Relaxed structures from a DFT study of one K atom on free-standing monolayer 1H-MoS2 with one Mo vacancy

They can include metastable forms and reference structures, such as a clean host or a free molecule. Learned potentials proposed many of the starting structures, and made any amorphous part.

A slab (KMo26S54, net moment 1 μB), relaxed in r2SCAN+rVV10:
81
Lattice="14.2758 8.2421 0 -14.2758 8.2421 0 0 0 17" pbc="T T F"
S -3.137 1.811 5.787
S 3.127 1.808 5.792
S -7.903 4.565 5.751
S -4.741 4.571 5.762
S -1.587 4.603 5.781
S 1.579 4.603 5.781
S 4.733 4.569 5.762
S 7.895 4.565 5.75
S -9.486 7.314 5.768
S -6.335 7.315 5.754
S -3.168 7.341 5.757
S -0.004 7.348 5.759
S 3.161 7.34 5.758
S 6.327 7.314 5.754
S 9.477 7.314 5.765
S -7.959 10.071 5.761
S -4.782 10.066 5.753
S -1.585 10.096 5.753
S 1.577 10.096 5.753
S 4.774 10.065 5.753
S 7.95 10.071 5.76
S -3.229 12.789 5.752
S 3.221 12.789 5.754
S -0.002 12.89 5.768
S -1.682 15.51 5.763
S 1.671 15.512 5.773
S -0.004 1.828 5.87
Mo -4.74 2.743 7.325
Mo 4.731 2.743 7.327
Mo -9.479 5.472 7.314
Mo -6.33 5.483 7.315
Mo -3.178 5.519 7.322
Mo -0.004 5.534 7.332
Mo 3.17 5.518 7.322
Mo 6.322 5.483 7.315
Mo 9.472 5.472 7.312
Mo -11.079 8.208 7.333
Mo -7.91 8.236 7.315
Mo -4.762 8.242 7.312
Mo 4.754 8.242 7.312
Mo 7.903 8.235 7.313
Mo 11.072 8.211 7.326
Mo -1.585 8.267 7.314
Mo 1.578 8.267 7.315
Mo -6.369 10.983 7.313
Mo -3.195 10.973 7.31
Mo -0.004 11.026 7.308
Mo 3.188 10.972 7.31
Mo 6.361 10.983 7.313
Mo -1.675 13.76 7.298
Mo 1.667 13.758 7.303
Mo -1.555 2.779 7.354
Mo 1.544 2.78 7.356
S -0.005 12.894 8.836
S -7.905 4.563 8.876
S -4.748 4.577 8.879
S -1.597 4.634 8.888
S 1.589 4.636 8.889
S 4.741 4.578 8.88
S 7.899 4.564 8.875
S -9.468 7.304 8.869
S -6.332 7.316 8.873
S 6.326 7.316 8.872
S 9.464 7.306 8.865
S 12.571 7.257 8.887
S -3.171 7.351 8.873
S -0.004 7.365 8.879
S 3.164 7.351 8.874
S -11.127 10.05 8.884
S -7.946 10.068 8.874
S -4.779 10.067 8.869
S -1.584 10.102 8.867
S 1.576 10.101 8.868
S 4.772 10.066 8.869
S 7.939 10.067 8.873
S 11.118 10.05 8.881
S -3.223 12.791 8.862
S 3.217 12.788 8.864
S 1.709 15.492 8.901
S -0.004 1.962 8.951
K -0.002 16.436 11.25

A slab (KMo26S54, net moment 1 μB), relaxed in r2SCAN+rVV10:
81
Lattice="14.2758 8.2421 0 -14.2758 8.2421 0 0 0 17" pbc="T T F"
S 3.122 1.804 5.715
S 0.01 1.91 5.721
S -7.893 4.558 5.707
S -4.738 4.568 5.721
S -1.583 4.607 5.727
S 1.587 4.63 5.716
S 4.744 4.57 5.713
S 7.915 4.568 5.722
S -12.539 7.252 5.656
S -9.45 7.298 5.705
S -6.321 7.316 5.713
S -3.162 7.344 5.717
S 3.171 7.346 5.714
S 6.34 7.314 5.72
S 0 7.359 5.712
S -7.947 10.07 5.712
S -4.769 10.074 5.722
S -1.586 10.101 5.719
S 1.579 10.1 5.712
S 4.781 10.066 5.713
S 7.95 10.062 5.725
S -3.201 12.809 5.737
S 3.221 12.792 5.71
S 0.001 12.887 5.735
S -3.137 1.812 5.752
S 9.508 7.318 5.752
S -1.576 15.568 5.817
Mo -11.078 8.169 7.237
Mo -4.746 2.741 7.287
Mo 4.729 2.733 7.263
Mo -1.561 2.776 7.294
Mo 1.518 2.788 7.261
Mo -9.469 5.471 7.263
Mo -6.325 5.485 7.273
Mo -3.169 5.519 7.276
Mo 0.004 5.538 7.274
Mo 3.177 5.517 7.272
Mo 6.328 5.48 7.277
Mo -7.902 8.236 7.268
Mo -4.752 8.243 7.276
Mo 4.76 8.242 7.274
Mo 7.909 8.236 7.286
Mo 11.104 8.222 7.318
Mo -1.579 8.268 7.275
Mo 1.584 8.268 7.27
Mo -6.365 10.981 7.277
Mo -3.185 10.98 7.285
Mo -0.002 11.024 7.273
Mo 3.192 10.975 7.266
Mo 6.365 10.982 7.277
Mo -4.787 13.713 7.293
Mo -1.644 13.772 7.292
Mo 1.659 13.754 7.264
S -3.148 1.847 8.843
S 0.008 1.914 8.842
S -7.903 4.568 8.834
S -4.743 4.582 8.835
S -1.58 4.627 8.83
S 1.588 4.62 8.824
S 4.737 4.56 8.828
S -12.587 7.267 8.81
S -9.476 7.305 8.81
S -6.329 7.318 8.831
S -3.162 7.346 8.834
S 3.167 7.345 8.828
S 6.324 7.312 8.836
S 9.47 7.305 8.844
S 0.005 7.361 8.833
S -11.159 10.03 8.788
S -7.959 10.065 8.826
S -4.776 10.066 8.835
S -1.578 10.096 8.836
S 1.584 10.1 8.826
S 4.771 10.069 8.83
S 7.938 10.069 8.842
S -6.376 12.8 8.841
S -3.205 12.797 8.847
S 3.22 12.796 8.815
S 0.017 12.878 8.814
S -1.638 15.524 8.89
K 11.16 8.189 11.344

A slab (KMo26S54, net moment 1 μB), relaxed in r2SCAN+rVV10:
81
Lattice="14.2758 8.2421 0 -14.2758 8.2421 0 0 0 17" pbc="T T F"
S 1.717 15.49 5.739
S -3.143 1.815 5.812
S 3.116 1.803 5.788
S -7.897 4.559 5.759
S -4.741 4.567 5.777
S -1.59 4.596 5.795
S 1.578 4.616 5.784
S 4.735 4.567 5.77
S 7.905 4.57 5.768
S -9.462 7.303 5.763
S -6.327 7.315 5.763
S -3.166 7.341 5.769
S 3.164 7.34 5.768
S 6.334 7.312 5.769
S 9.497 7.32 5.793
S 12.659 7.309 5.842
S -0.005 7.35 5.769
S -7.956 10.073 5.766
S -4.777 10.072 5.766
S -1.588 10.097 5.767
S 1.575 10.093 5.765
S 4.777 10.061 5.764
S 7.95 10.064 5.777
S -3.213 12.805 5.777
S 3.223 12.781 5.761
S -0.004 12.884 5.782
S 0 1.848 5.863
Mo -4.747 2.741 7.346
Mo 4.726 2.737 7.327
Mo 1.521 2.791 7.346
Mo -9.473 5.468 7.317
Mo -6.33 5.484 7.326
Mo -3.177 5.52 7.334
Mo -0.004 5.535 7.34
Mo 3.172 5.516 7.33
Mo 6.323 5.48 7.328
Mo 9.479 5.477 7.336
Mo -11.072 8.179 7.312
Mo -7.905 8.237 7.319
Mo -4.758 8.244 7.323
Mo 4.757 8.239 7.325
Mo 7.906 8.233 7.334
Mo -1.585 8.267 7.327
Mo 1.579 8.264 7.325
Mo -6.368 10.984 7.324
Mo -3.192 10.978 7.326
Mo -0.007 11.022 7.323
Mo 3.19 10.968 7.319
Mo 6.361 10.981 7.326
Mo 1.659 13.742 7.305
Mo -1.66 13.77 7.335
Mo -1.58 2.775 7.375
Mo 11.081 8.222 7.369
S -7.906 4.564 8.886
S -4.751 4.583 8.893
S -1.597 4.636 8.899
S 1.588 4.634 8.893
S 4.738 4.566 8.887
S 7.899 4.562 8.89
S -12.566 7.255 8.878
S -9.466 7.302 8.867
S -6.332 7.32 8.881
S 3.166 7.347 8.883
S 6.324 7.311 8.887
S 9.464 7.306 8.896
S 12.575 7.262 8.942
S -3.171 7.352 8.886
S -0.003 7.363 8.89
S -11.149 10.034 8.865
S -7.954 10.067 8.879
S -4.779 10.069 8.881
S -1.586 10.099 8.883
S 1.578 10.097 8.878
S 4.771 10.065 8.882
S 7.932 10.065 8.892
S 11.107 10.069 8.915
S -3.218 12.792 8.887
S 3.217 12.789 8.866
S 0.01 12.884 8.856
S -0.003 1.97 8.957
K 0.042 16.454 11.261

A slab (KMo26S54, net moment 1 μB), relaxed in r2SCAN+rVV10:
81
Lattice="14.2758 8.2421 0 -14.2758 8.2421 0 0 0 17" pbc="T T F"
S -7.871 4.547 6.805
S -4.719 4.549 6.826
S 4.715 4.547 6.826
S 7.87 4.549 6.806
S -9.442 7.291 6.848
S -6.313 7.301 6.798
S 6.311 7.299 6.799
S -3.157 7.362 6.803
S -0.002 7.384 6.814
S 3.155 7.36 6.803
S -7.981 10.065 6.825
S -4.794 10.064 6.8
S -1.571 10.126 6.824
S 1.566 10.125 6.824
S 4.792 10.061 6.799
S 7.977 10.063 6.825
S -3.261 12.77 6.838
S 3.26 12.767 6.837
S -1.589 4.647 6.857
S 1.585 4.652 6.855
S 12.498 7.214 6.949
S 9.446 7.294 6.851
S -11.182 10.019 6.944
S 11.174 10.026 6.944
S 0.001 12.94 6.931
S 1.79 15.449 6.94
S -0.001 2.004 6.98
Mo -4.732 2.737 8.414
Mo 4.724 2.735 8.413
Mo -9.418 5.44 8.392
Mo 9.418 5.442 8.394
Mo -6.302 5.472 8.369
Mo 6.299 5.471 8.37
Mo -3.181 5.556 8.382
Mo -0.002 5.595 8.403
Mo 3.178 5.553 8.382
Mo -7.868 8.223 8.374
Mo -4.755 8.243 8.357
Mo 4.753 8.241 8.357
Mo 7.865 8.221 8.374
Mo -1.584 8.293 8.372
Mo 1.581 8.292 8.372
Mo 3.216 10.949 8.374
Mo -6.386 10.968 8.368
Mo -3.218 10.952 8.376
Mo -0.002 11.041 8.404
Mo 6.382 10.967 8.367
Mo -1.575 2.898 8.492
Mo 1.561 2.903 8.486
Mo -10.952 8.15 8.489
Mo 10.955 8.161 8.493
Mo -1.771 13.682 8.458
Mo 1.771 13.675 8.459
K 0.007 16.442 8.97
S -7.851 4.533 9.942
S 7.849 4.535 9.943
S -4.736 4.586 9.947
S 4.731 4.582 9.948
S -6.293 7.304 9.927
S 6.291 7.302 9.928
S -3.173 7.383 9.93
S -0.002 7.416 9.947
S 3.17 7.382 9.93
S -4.802 10.046 9.926
S 4.799 10.044 9.926
S -7.942 10.056 9.941
S -1.592 10.106 9.942
S 1.588 10.105 9.941
S 7.936 10.054 9.942
S -1.619 4.757 9.982
S 1.614 4.757 9.982
S -9.323 7.259 9.972
S 9.326 7.262 9.974
S -11.128 10.046 9.995
S 11.114 10.056 10.001
S -3.325 12.703 9.971
S 3.326 12.698 9.969
S 0.001 12.908 9.966
S -0.002 2.339 10.196
S -12.189 7.047 10.202
S 12.199 7.055 10.199
